Relaxed structures from a DFT study of the reaction O-SiMe3* + SiH(NMe2)3 → O-SiH(NMe2)2* + SiMe3(NMe2) (inhibitor's displacement; following O-H* + SiMe3(NMe2) → O-SiMe3* + HNMe2; the grafted Si is bonded to one O of the surface) on α-cristobalite SiO2(101) with 4.9 single silanols per nm²

They can include metastable forms and reference structures, such as a clean host or a free molecule. Learned potentials proposed many of the starting structures, and made any amorphous part.

A slab (C9H43N3O64Si34), relaxed in r2SCAN+rVV10 with the first 40 atoms held:
153
Lattice="12.8567 0 0 -2.0524 12.6918 0 0 0 27.5" pbc="T T F"
H 7.08 2.814 6
H 3.353 5.987 6
H -0.375 9.16 6
H 8.755 12.333 6
H 1.73 0.184 6.474
H 10.859 3.357 6.474
H 7.132 6.53 6.474
H 3.405 9.703 6.474
O 5.86 1.102 7.332
O 2.133 4.275 7.332
O 11.262 7.448 7.332
O 7.535 10.621 7.332
Si 6.589 2.542 7.355
Si 2.862 5.715 7.355
Si -0.866 8.888 7.355
Si 8.264 12.061 7.355
Si 2.254 0.294 7.843
O 9.266 0.518 7.774
Si 11.383 3.467 7.843
O 5.539 3.691 7.774
Si 7.656 6.64 7.843
O 1.812 6.864 7.774
Si 3.929 9.813 7.843
O 10.942 10.037 7.774
O 0 2.816 7.898
O 9.129 5.989 7.898
O 5.402 9.162 7.898
O 1.675 12.335 7.898
Si 5.232 0.017 8.345
O 2.383 1.84 8.29
Si 1.505 3.19 8.345
O 11.512 5.013 8.29
Si 10.634 6.363 8.345
O 7.785 8.186 8.29
Si 6.907 9.536 8.345
O 4.058 11.358 8.29
O 7.806 2.577 8.414
O 4.078 5.75 8.414
O 0.351 8.923 8.414
O 9.48 12.096 8.414
Si 9.11 1.721 8.847
Si 10.777 11.239 8.845
O 10.408 2.68 8.863
Si 5.377 4.894 8.857
O 6.682 5.846 8.864
Si 1.647 8.065 8.852
O 2.953 9.016 8.866
O -0.774 12.19 8.865
O 5.268 0.618 9.845
O 1.54 3.83 9.824
O 10.658 7.003 9.824
O 6.925 10.156 9.836
O 8.956 1.13 10.339
O 1.415 7.495 10.346
O 10.541 10.664 10.333
O 5.18 4.347 10.366
O 0.123 2.124 11.227
O 9.219 5.334 11.245
Si 4.628 0.349 11.3
Si 0.885 3.553 11.265
Si 10.004 6.749 11.273
O 5.483 8.484 11.269
Si 6.282 9.894 11.29
O 1.774 11.635 11.272
O 3.614 1.565 11.635
O -0.152 4.736 11.62
O 8.987 7.95 11.623
O 5.257 11.088 11.653
Si 11.076 10.841 11.846
Si 9.437 1.353 11.867
Si 5.669 4.525 11.902
Si 1.926 7.657 11.873
O 3.398 7.021 12.023
O -0.325 10.163 11.986
O 10.907 0.739 12.141
O 7.145 3.909 12.099
O 9.539 2.92 12.232
O -1.618 12.399 12.248
O 2.047 9.209 12.313
O 5.772 0.338 12.443
Si 12.463 1.088 12.368
O 2.049 3.564 12.388
Si 8.689 4.286 12.367
O 5.762 6.074 12.354
O 11.176 6.748 12.386
Si 4.914 7.45 12.385
O 7.446 9.889 12.412
Si 1.192 10.583 12.359
O 8.377 0.575 12.795
Si 3.371 2.708 12.753
O 4.642 3.7 12.846
Si -0.378 5.869 12.756
O 0.902 6.854 12.839
Si 8.795 9.069 12.782
O 10.038 10.101 12.835
Si 5.085 12.224 12.802
O -0.15 1.761 13.837
O 8.849 4.936 13.848
O 1.29 11.273 13.81
O 5.078 8.089 13.868
H 4.965 9.039 13.992
H 0.772 1.763 14.133
O 3.007 2.008 14.184
H 9.752 5.048 14.176
O -0.723 5.157 14.18
H 7.191 2.297 14.331
H -0.419 4.25 14.303
H 8.173 7.607 14.349
O 8.706 8.401 14.252
O 4.996 11.534 14.257
H 3.494 1.205 14.396
H 8.375 12.157 14.627
H 9.541 1.784 14.922
H 5.649 11.899 14.935
H 7.608 10.616 15.046
H 1.106 8.415 15.105
H 5.71 1.881 15.203
H -1.347 10.291 15.205
C 6.645 2.455 15.26
H 6.378 3.518 15.316
H 2.719 9.042 15.442
Si 1.055 10.874 15.409
C 7.97 11.565 15.45
H -1.142 12.019 15.496
C 1.662 9.142 15.701
C -0.766 11.027 15.766
H 3.07 12.162 15.996
H 8.785 11.336 16.147
N 6.863 12.284 16.085
Si 8.982 1.34 16.221
H 3.67 0.412 16.402
N 7.445 2.054 16.4
C 2.054 12.101 16.396
H 1.548 8.862 16.751
H 5.906 10.566 16.837
H -0.973 10.871 16.829
C 6.278 11.533 17.195
H 2.123 11.784 17.44
H 10.971 3.633 17.503
H 9.203 3.768 17.501
H 11.987 1.337 17.644
N 9.911 1.794 17.592
H 5.437 12.087 17.615
H 5.852 1.673 17.736
C 6.777 2.263 17.668
H 6.502 3.318 17.796
C 10.043 3.206 17.911
H 8.843 12.651 17.852
H 7 11.337 17.997
C 11.029 1.015 18.081
H 7.431 1.978 18.492
H 10.059 3.358 18.997
H 11.116 1.112 19.17

A slab (C9H43N3O64Si34), relaxed in r2SCAN+rVV10 with the first 40 atoms held:
153
Lattice="12.8567 0 0 -2.0524 12.6918 0 0 0 27.5" pbc="T T F"
H 7.08 2.814 6
H 3.353 5.987 6
H -0.375 9.16 6
H 8.755 12.333 6
H 1.73 0.184 6.474
H 10.859 3.357 6.474
H 7.132 6.53 6.474
H 3.405 9.703 6.474
O 5.86 1.102 7.332
O 2.133 4.275 7.332
O 11.262 7.448 7.332
O 7.535 10.621 7.332
Si 6.589 2.542 7.355
Si 2.862 5.715 7.355
Si -0.866 8.888 7.355
Si 8.264 12.061 7.355
Si 2.254 0.294 7.843
O 9.266 0.518 7.774
Si 11.383 3.467 7.843
O 5.539 3.691 7.774
Si 7.656 6.64 7.843
O 1.812 6.864 7.774
Si 3.929 9.813 7.843
O 10.942 10.037 7.774
O 0 2.816 7.898
O 9.129 5.989 7.898
O 5.402 9.162 7.898
O 1.675 12.335 7.898
Si 5.232 0.017 8.345
O 2.383 1.84 8.29
Si 1.505 3.19 8.345
O 11.512 5.013 8.29
Si 10.634 6.363 8.345
O 7.785 8.186 8.29
Si 6.907 9.536 8.345
O 4.058 11.358 8.29
O 7.806 2.577 8.414
O 4.078 5.75 8.414
O 0.351 8.923 8.414
O 9.48 12.096 8.414
Si 9.11 1.719 8.839
Si 10.777 11.238 8.845
O 10.405 2.682 8.864
Si 5.378 4.894 8.853
O 6.682 5.846 8.865
Si 1.65 8.066 8.851
O 2.955 9.02 8.865
O -0.775 12.19 8.864
O 5.285 0.636 9.835
O 1.521 3.828 9.829
O 10.625 6.976 9.837
O 6.921 10.188 9.824
O 8.956 1.079 10.307
O 10.556 10.643 10.328
O 5.184 4.334 10.358
O 1.455 7.504 10.353
Si 4.647 0.369 11.29
O 0.124 2.18 11.306
Si 0.903 3.598 11.301
Si 10.049 6.79 11.332
O 5.6 8.461 11.272
Si 6.322 9.91 11.292
O 1.8 11.654 11.255
O 9.252 5.389 11.44
O 3.633 1.578 11.631
O -0.098 4.804 11.673
O 9.043 8.005 11.675
O 5.238 11.041 11.699
Si 9.478 1.307 11.817
Si -1.727 10.849 11.825
Si 5.72 4.489 11.879
Si 2.011 7.688 11.863
O 7.188 3.843 12.037
O 3.488 7.057 12.001
O -0.276 10.155 11.959
O 10.94 0.671 12.074
O 9.585 2.879 12.142
O -1.547 12.415 12.171
O 5.841 6.036 12.333
O 2.128 9.246 12.288
Si 1.233 10.594 12.339
O 5.798 0.355 12.427
Si 12.479 1.065 12.369
O 2.103 3.594 12.388
Si 8.721 4.216 12.412
O 11.277 6.843 12.375
Si 5.015 7.421 12.37
O 7.505 9.98 12.388
O 8.413 0.548 12.759
Si 3.406 2.718 12.756
O 4.695 3.691 12.846
Si -0.292 5.962 12.798
Si 8.834 9.151 12.803
Si 5.1 12.229 12.793
O 1.017 6.904 12.862
O 10.105 10.147 12.857
O 1.315 11.283 13.793
O -0.226 1.609 13.894
O 8.92 4.702 13.948
O 5.224 8.036 13.865
H 4.977 8.954 14.022
H 0.662 1.868 14.17
O 3.078 2.012 14.19
H 7.193 2.097 14.193
H 3.473 1.144 14.322
O -0.506 5.345 14.279
O 8.671 8.547 14.296
O 5.013 11.624 14.293
H 9.913 1.755 14.496
H 11.462 5.02 14.46
H 7.88 8.026 14.462
H 8.686 4.074 14.667
H 8.355 12.014 14.677
H 5.628 12.084 14.921
H 6.328 3.397 15.011
H 1.029 8.424 15.073
C 6.896 2.476 15.17
H -1.387 10.341 15.168
H 7.34 10.735 15.351
Si 1.024 10.887 15.385
H -1.149 12.076 15.379
H 2.642 9.017 15.469
H 6.22 1.744 15.634
C 7.873 11.659 15.59
C 1.578 9.14 15.689
C -0.798 11.091 15.703
Si 9.424 1.658 15.881
N 8.072 2.742 16
H 3.064 12.097 16.023
N 6.934 12.674 16.085
H 12.047 3.538 16.301
H 8.655 11.414 16.32
H 3.695 0.414 16.367
H 10.404 4.196 16.428
C 2.035 12.085 16.393
H 1.421 8.859 16.734
H -1.022 10.991 16.769
C 11.127 3.528 16.901
N 10.576 2.187 17.036
H 12.435 1.151 17.061
H 7.277 4.374 17.061
H 5.672 11.352 17.132
C 7.697 3.382 17.257
C 6.253 12.264 17.31
H 2.057 11.781 17.443
H 7.616 0.354 17.634
C 11.519 1.276 17.657
H 11.07 0.294 17.798
H 6.934 2.802 17.795
H 8.566 3.486 17.903
H 11.364 3.947 17.887
H 6.951 12.058 18.133
H 11.811 1.654 18.643

A slab (C9H43N3O64Si34), relaxed in r2SCAN+rVV10 with the first 40 atoms held:
153
Lattice="12.8567 0 0 -2.0524 12.6918 0 0 0 27.5" pbc="T T F"
H 7.08 2.814 6
H 3.353 5.987 6
H -0.375 9.16 6
H 8.755 12.333 6
H 1.73 0.184 6.474
H 10.859 3.357 6.474
H 7.132 6.53 6.474
H 3.405 9.703 6.474
O 5.86 1.102 7.332
O 2.133 4.275 7.332
O 11.262 7.448 7.332
O 7.535 10.621 7.332
Si 6.589 2.542 7.355
Si 2.862 5.715 7.355
Si -0.866 8.888 7.355
Si 8.264 12.061 7.355
Si 2.254 0.294 7.843
O 9.266 0.518 7.774
Si 11.383 3.467 7.843
O 5.539 3.691 7.774
Si 7.656 6.64 7.843
O 1.812 6.864 7.774
Si 3.929 9.813 7.843
O 10.942 10.037 7.774
O 0 2.816 7.898
O 9.129 5.989 7.898
O 5.402 9.162 7.898
O 1.675 12.335 7.898
Si 5.232 0.017 8.345
O 2.383 1.84 8.29
Si 1.505 3.19 8.345
O 11.512 5.013 8.29
Si 10.634 6.363 8.345
O 7.785 8.186 8.29
Si 6.907 9.536 8.345
O 4.058 11.358 8.29
O 7.806 2.577 8.414
O 4.078 5.75 8.414
O 0.351 8.923 8.414
O 9.48 12.096 8.414
Si 9.111 1.723 8.841
Si 10.776 11.239 8.847
O 10.408 2.682 8.862
Si 5.377 4.891 8.856
O 6.679 5.847 8.863
Si 1.647 8.064 8.855
O 2.953 9.016 8.866
O -0.773 12.188 8.866
O 5.265 0.617 9.844
O 1.547 3.838 9.819
O 10.677 7.013 9.819
O 6.893 10.151 9.845
O 8.962 1.13 10.329
O 1.421 7.491 10.35
O 10.53 10.677 10.338
O 5.196 4.31 10.355
O 0.169 2.107 11.222
O 9.183 5.363 11.2
Si 4.639 0.356 11.307
Si 0.902 3.55 11.261
Si 10.003 6.757 11.254
O 5.497 8.502 11.342
Si 6.281 9.918 11.323
O 1.808 11.629 11.305
O 3.604 1.558 11.636
O -0.158 4.715 11.61
O 9 7.965 11.603
O 5.279 11.119 11.723
Si 9.462 1.39 11.844
Si 11.079 10.837 11.849
Si 5.683 4.505 11.89
Si 1.922 7.643 11.883
O 3.393 7.006 12.04
O -0.317 10.171 11.956
O 10.925 0.763 12.115
O 7.163 3.899 12.119
O 9.589 2.965 12.171
Si 8.706 4.304 12.333
O 5.777 6.064 12.287
O 2.028 9.19 12.334
O -1.623 12.388 12.283
O 5.791 0.389 12.438
Si 12.48 1.093 12.369
O 2.07 3.587 12.379
O 11.16 6.724 12.385
Si 4.909 7.425 12.405
O 7.472 9.928 12.419
Si 1.194 10.575 12.371
Si -0.39 5.846 12.747
O 8.389 0.661 12.786
Si 3.377 2.708 12.751
O 4.659 3.688 12.844
O 0.889 6.831 12.838
Si 8.792 9.065 12.773
O 10.056 10.074 12.841
Si 5.11 12.296 12.828
O -0.141 1.793 13.828
O 8.928 4.968 13.809
O 1.257 11.247 13.836
O 4.932 8.013 13.911
H 0.78 1.796 14.13
H 9.835 4.929 14.146
O 3.003 2.013 14.181
O -0.75 5.119 14.164
H 8.671 7.386 14.246
O 8.556 8.342 14.206
H 5.677 8.54 14.213
H 3.371 1.137 14.344
H -0.426 4.218 14.286
O 5.054 11.706 14.326
H 8.271 12.15 14.344
H 9.725 1.894 14.74
H 7.3 2.461 14.679
H -0.229 8.634 14.769
H -1.335 9.984 15.015
H 5.432 12.336 14.996
H 9.842 11.824 15.09
H 5.958 1.42 15.169
H 2.753 8.902 15.336
C 8.757 11.83 15.267
C -0.425 9.512 15.391
Si 1.032 10.668 15.388
C 6.838 1.964 15.533
H 8.448 10.796 15.471
H 3.453 10.442 15.796
C 2.578 9.802 15.93
H 1.853 0.022 16.069
Si 9.493 1.398 16.118
N 7.782 1.036 16.15
H 6.485 2.736 16.229
N 10.463 0.02 16.364
H -0.629 9.155 16.404
C 0.679 12.174 16.432
H 3.575 0.179 16.453
H 11.951 2.277 16.929
H 11.426 3.972 16.942
H 2.517 9.505 16.98
H 4.281 12.488 17.042
C 7.227 0.366 17.321
N 9.909 2.538 17.332
C 11.286 2.991 17.419
H 8.993 4.456 17.402
H 0.479 11.884 17.466
C 9.012 12.32 17.619
H 10.11 12.322 17.55
H 5.908 12.36 17.729
H 7.959 3.094 17.865
C 8.976 3.481 17.912
H 8.708 11.305 17.907
H 6.939 1.071 18.113
H 10.772 0.318 18.411
H 11.601 3.085 18.466
H 9.218 3.658 18.967

A slab (C9H43N3O64Si34), relaxed in r2SCAN+rVV10 with the first 40 atoms held:
153
Lattice="12.8567 0 0 -2.0524 12.6918 0 0 0 27.5" pbc="T T F"
H 7.08 2.814 6
H 3.353 5.987 6
H -0.375 9.16 6
H 8.755 12.333 6
H 1.73 0.184 6.474
H 10.859 3.357 6.474
H 7.132 6.53 6.474
H 3.405 9.703 6.474
O 5.86 1.102 7.332
O 2.133 4.275 7.332
O 11.262 7.448 7.332
O 7.535 10.621 7.332
Si 6.589 2.542 7.355
Si 2.862 5.715 7.355
Si -0.866 8.888 7.355
Si 8.264 12.061 7.355
Si 2.254 0.294 7.843
O 9.266 0.518 7.774
Si 11.383 3.467 7.843
O 5.539 3.691 7.774
Si 7.656 6.64 7.843
O 1.812 6.864 7.774
Si 3.929 9.813 7.843
O 10.942 10.037 7.774
O 0 2.816 7.898
O 9.129 5.989 7.898
O 5.402 9.162 7.898
O 1.675 12.335 7.898
Si 5.232 0.017 8.345
O 2.383 1.84 8.29
Si 1.505 3.19 8.345
O 11.512 5.013 8.29
Si 10.634 6.363 8.345
O 7.785 8.186 8.29
Si 6.907 9.536 8.345
O 4.058 11.358 8.29
O 7.806 2.577 8.414
O 4.078 5.75 8.414
O 0.351 8.923 8.414
O 9.48 12.096 8.414
Si 10.774 11.236 8.848
Si 9.105 1.719 8.85
O 10.408 2.673 8.865
Si 5.382 4.895 8.852
O 6.681 5.852 8.863
Si 1.649 8.066 8.856
O 2.953 9.019 8.864
O -0.775 12.188 8.866
O 5.287 0.624 9.837
O 1.498 3.799 9.848
O 10.663 7.032 9.805
O 6.93 10.181 9.823
O 8.895 1.145 10.343
O 10.53 10.648 10.331
O 5.224 4.336 10.36
O 1.461 7.506 10.363
O 9.263 5.317 11.205
Si 10.006 6.756 11.243
O 5.471 8.521 11.234
Si 4.614 0.396 11.28
O 0.1 2.151 11.342
Si 0.877 3.571 11.324
Si 6.265 9.935 11.265
O 1.726 11.702 11.267
O 3.633 1.646 11.566
O 8.947 7.927 11.584
O 5.251 11.139 11.615
O -0.119 4.786 11.7
Si 9.397 1.342 11.869
Si 5.713 4.556 11.889
Si 1.934 7.723 11.898
Si 11.043 10.822 11.853
O -0.343 10.177 12.004
O 10.855 0.682 12.064
O 3.406 7.108 12.141
O 9.55 2.905 12.247
O 7.188 3.964 12.154
O 5.794 6.12 12.283
O 11.174 6.807 12.348
O 2.049 9.286 12.292
O -1.675 12.378 12.257
O 5.747 0.386 12.436
Si 12.386 1.057 12.401
O 2.067 3.577 12.429
Si 8.75 4.299 12.365
Si 4.95 7.492 12.376
O 7.426 9.927 12.392
Si 1.165 10.64 12.355
Si 3.415 2.739 12.738
Si 8.736 9.045 12.737
O 8.334 0.602 12.832
O 4.667 3.76 12.831
Si -0.384 5.95 12.805
O 10.019 10.027 12.827
Si 5.048 12.25 12.783
O 0.897 6.944 12.866
O 9.023 4.999 13.815
O 5.149 8.194 13.84
O 1.268 11.331 13.805
O 12.468 1.629 13.915
H 9.953 5.006 14.098
O 3.182 1.986 14.158
O -0.82 5.362 14.234
H 8.714 7.399 14.249
H 6.059 8.206 14.169
O 8.401 8.307 14.152
H 4.844 10.57 14.229
O 4.896 11.533 14.228
H 3.674 1.17 14.296
H 0.479 1.825 14.29
H 3.28 5.329 14.377
H -0.275 4.996 15.001
H 1.774 5.878 15.112
H 1.076 8.499 15.134
H -1.391 10.326 15.143
C 2.804 5.598 15.326
H 2.686 9.142 15.45
Si 0.996 10.959 15.403
H -1.225 12.054 15.447
H 4.761 3.822 15.644
H 3.32 6.487 15.711
C 1.631 9.237 15.719
C -0.835 11.069 15.72
H 1.228 2.309 15.943
H 2.96 12.313 16.043
H 11.723 2.841 16.159
N 2.869 4.512 16.288
H 3.51 0.515 16.373
C 1.931 12.221 16.403
H 10.866 4.35 16.491
C 4.241 4.116 16.563
N 0.109 4.501 16.562
Si 1.562 3.519 16.736
C 11.727 3.738 16.778
H 1.529 8.969 16.774
H -1.061 10.902 16.777
H -0.727 6.397 16.941
H 4.796 4.948 17.015
H 1.017 6.285 17.228
H 4.266 3.272 17.253
C 0.071 5.754 17.324
H 1.973 11.921 17.454
H 1.115 0.982 17.836
H 11.602 3.451 17.831
N 1.875 2.881 18.291
H -0.12 5.572 18.391
C 1.503 1.54 18.689
H 2.709 4.659 19.013
H 2.371 0.994 19.085
C 2.428 3.669 19.373
H 0.732 1.547 19.471
H 3.325 3.193 19.791
H 1.707 3.792 20.193

A slab (C3H24O64Si33), relaxed in r2SCAN+rVV10 with the first 40 atoms held:
124
Lattice="12.8567 0 0 -2.0524 12.6918 0 0 0 27.5" pbc="T T F"
H 7.08 2.814 6
H 3.353 5.987 6
H -0.375 9.16 6
H 8.755 12.333 6
H 1.73 0.184 6.474
H 10.859 3.357 6.474
H 7.132 6.53 6.474
H 3.405 9.703 6.474
O 5.86 1.102 7.332
O 2.133 4.275 7.332
O 11.262 7.448 7.332
O 7.535 10.621 7.332
Si 6.589 2.542 7.355
Si 2.862 5.715 7.355
Si -0.866 8.888 7.355
Si 8.264 12.061 7.355
Si 2.254 0.294 7.843
O 9.266 0.518 7.774
Si 11.383 3.467 7.843
O 5.539 3.691 7.774
Si 7.656 6.64 7.843
O 1.812 6.864 7.774
Si 3.929 9.813 7.843
O 10.942 10.037 7.774
O 0 2.816 7.898
O 9.129 5.989 7.898
O 5.402 9.162 7.898
O 1.675 12.335 7.898
Si 5.232 0.017 8.345
O 2.383 1.84 8.29
Si 1.505 3.19 8.345
O 11.512 5.013 8.29
Si 10.634 6.363 8.345
O 7.785 8.186 8.29
Si 6.907 9.536 8.345
O 4.058 11.358 8.29
O 7.806 2.577 8.414
O 4.078 5.75 8.414
O 0.351 8.923 8.414
O 9.48 12.096 8.414
Si 9.109 1.72 8.849
Si 1.647 8.065 8.85
Si 10.777 11.239 8.845
O 10.408 2.678 8.863
Si 5.377 4.892 8.854
O 6.68 5.847 8.864
O 2.953 9.017 8.866
O -0.773 12.19 8.865
O 5.265 0.621 9.846
O 1.547 3.844 9.816
O 10.647 7.009 9.824
O 6.932 10.155 9.835
O 8.951 1.136 10.346
O 1.419 7.487 10.341
O 10.545 10.662 10.331
O 5.185 4.321 10.354
O 0.156 2.128 11.216
Si 4.641 0.366 11.311
Si 0.901 3.565 11.261
O 9.229 5.349 11.264
Si 10.011 6.765 11.285
O 5.483 8.516 11.295
Si 6.299 9.915 11.296
O 1.807 11.643 11.307
O -0.142 4.74 11.622
O 5.297 11.137 11.638
O 3.627 1.573 11.661
O 9 7.966 11.655
Si 11.102 10.841 11.836
Si 9.471 1.365 11.863
Si 5.697 4.51 11.881
Si 1.945 7.645 11.861
O 3.419 7.01 12.003
O -0.298 10.16 11.956
O 10.94 0.741 12.107
O 7.168 3.881 12.075
O 9.578 2.93 12.226
O -1.583 12.4 12.231
O 5.809 6.071 12.284
O 2.075 9.198 12.299
O 5.805 0.375 12.44
Si 12.494 1.088 12.351
O 2.071 3.59 12.377
Si 8.703 4.282 12.37
O 11.2 6.766 12.381
Si 4.938 7.425 12.367
O 7.465 9.926 12.415
Si 1.213 10.568 12.363
O 8.429 0.595 12.83
Si 3.386 2.734 12.764
O 4.665 3.716 12.844
Si -0.363 5.877 12.756
O 0.927 6.853 12.84
Si 8.809 9.102 12.801
O 10.07 10.111 12.836
Si 5.119 12.274 12.778
O -0.134 1.763 13.819
O 1.298 11.208 13.837
O 8.829 4.908 13.86
O 5.123 7.99 13.878
H 0.782 1.764 14.133
H 4.728 8.838 14.105
O 3.001 2.074 14.204
H 9.717 5.08 14.196
O -0.71 5.177 14.183
O 4.956 11.579 14.244
H -0.396 4.278 14.322
O 8.697 8.478 14.287
H 8.002 7.835 14.447
H 3.51 1.316 14.506
H -0.601 8.942 14.825
H 5.744 11.584 14.793
H 2.475 8.609 15.159
H -1.378 10.457 15.269
Si 1.095 10.653 15.396
C -0.547 9.791 15.512
H 3.45 10.006 15.667
C 2.493 9.495 15.799
H 4.17 0.002 16.35
H 2.403 0.17 16.257
H -0.715 9.404 16.52
C 1.167 12.168 16.476
H 2.436 9.15 16.834
H 1.089 11.9 17.532

A slab (C4H28N2O64Si33), relaxed in r2SCAN+rVV10 with the first 40 atoms held:
131
Lattice="12.8567 0 0 -2.0524 12.6918 0 0 0 27.5" pbc="T T F"
H 7.08 2.814 6
H 3.353 5.987 6
H -0.375 9.16 6
H 8.755 12.333 6
H 1.73 0.184 6.474
H 10.859 3.357 6.474
H 7.132 6.53 6.474
H 3.405 9.703 6.474
O 5.86 1.102 7.332
O 2.133 4.275 7.332
O 11.262 7.448 7.332
O 7.535 10.621 7.332
Si 6.589 2.542 7.355
Si 2.862 5.715 7.355
Si -0.866 8.888 7.355
Si 8.264 12.061 7.355
Si 2.254 0.294 7.843
O 9.266 0.518 7.774
Si 11.383 3.467 7.843
O 5.539 3.691 7.774
Si 7.656 6.64 7.843
O 1.812 6.864 7.774
Si 3.929 9.813 7.843
O 10.942 10.037 7.774
O 0 2.816 7.898
O 9.129 5.989 7.898
O 5.402 9.162 7.898
O 1.675 12.335 7.898
Si 5.232 0.017 8.345
O 2.383 1.84 8.29
Si 1.505 3.19 8.345
O 11.512 5.013 8.29
Si 10.634 6.363 8.345
O 7.785 8.186 8.29
Si 6.907 9.536 8.345
O 4.058 11.358 8.29
O 7.806 2.577 8.414
O 4.078 5.75 8.414
O 0.351 8.923 8.414
O 9.48 12.096 8.414
Si 10.774 11.238 8.847
Si 9.109 1.72 8.853
O 10.408 2.678 8.863
Si 5.376 4.891 8.86
O 6.68 5.845 8.864
Si 1.649 8.065 8.854
O 2.954 9.018 8.865
O -0.774 12.187 8.867
O 5.24 0.649 9.838
O 1.525 3.854 9.808
O 10.671 7.003 9.824
O 6.952 10.16 9.827
O 10.522 10.655 10.331
O 8.946 1.152 10.356
O 5.181 4.331 10.367
O 1.449 7.502 10.357
O 0.145 2.13 11.223
O 9.22 5.317 11.216
O 5.508 8.471 11.236
O 1.787 11.637 11.225
Si 4.618 0.369 11.305
Si 0.889 3.57 11.255
Si 10.001 6.735 11.259
Si 6.286 9.894 11.266
O -0.162 4.745 11.615
O 8.977 7.932 11.604
O 5.265 11.098 11.588
O 3.591 1.545 11.721
Si 11.047 10.834 11.847
Si 9.427 1.356 11.891
Si 5.658 4.507 11.908
Si 1.925 7.685 11.894
O -0.341 10.181 11.981
O 10.908 0.767 12.144
O 7.145 3.918 12.121
O 3.404 7.086 12.115
O -1.654 12.391 12.245
O 9.523 2.921 12.286
O 2.076 3.624 12.34
O 5.763 6.069 12.322
O 2.026 9.24 12.324
Si 1.179 10.613 12.32
O 5.794 0.348 12.416
Si 12.466 1.106 12.369
Si 8.688 4.297 12.365
O 11.156 6.747 12.393
Si 4.946 7.458 12.377
O 7.44 9.912 12.399
O 8.379 0.558 12.821
Si 3.34 2.723 12.814
Si -0.384 5.877 12.751
O 0.888 6.874 12.839
Si 8.76 9.05 12.757
O 10.03 10.051 12.837
Si 5.09 12.21 12.758
O 4.643 3.69 12.865
O 1.287 11.355 13.747
O -0.125 1.792 13.824
O 8.904 5.017 13.817
O 5.121 8.188 13.83
H 0.81 1.866 14.083
O 2.857 2.162 14.244
H 9.803 4.961 14.169
O -0.729 5.17 14.179
H 6.018 8.185 14.192
O 8.451 8.317 14.178
H 4.861 10.51 14.175
O 4.969 11.468 14.195
H -0.369 4.289 14.329
H 8.711 7.391 14.252
H 3.118 1.339 14.758
H -0.974 11.771 14.958
Si 0.446 11.422 15.154
H 3.159 12.379 15.321
H -0.632 8.202 15.427
H 1.845 8.379 15.453
N 3.236 0.099 15.936
H 11.261 9.626 15.853
N 0.482 9.923 15.95
H 2.587 9.887 16.007
C -0.687 9.073 16.095
C 4.683 0.116 16.17
C 1.737 9.217 16.154
H 5.022 1.149 16.298
H 1.429 0.641 16.873
C 2.501 0.651 17.075
H -0.774 8.701 17.122
H 2.904 12.25 17.075
H 2.806 1.688 17.24
H 1.797 8.815 17.172
H 2.687 0.085 17.996
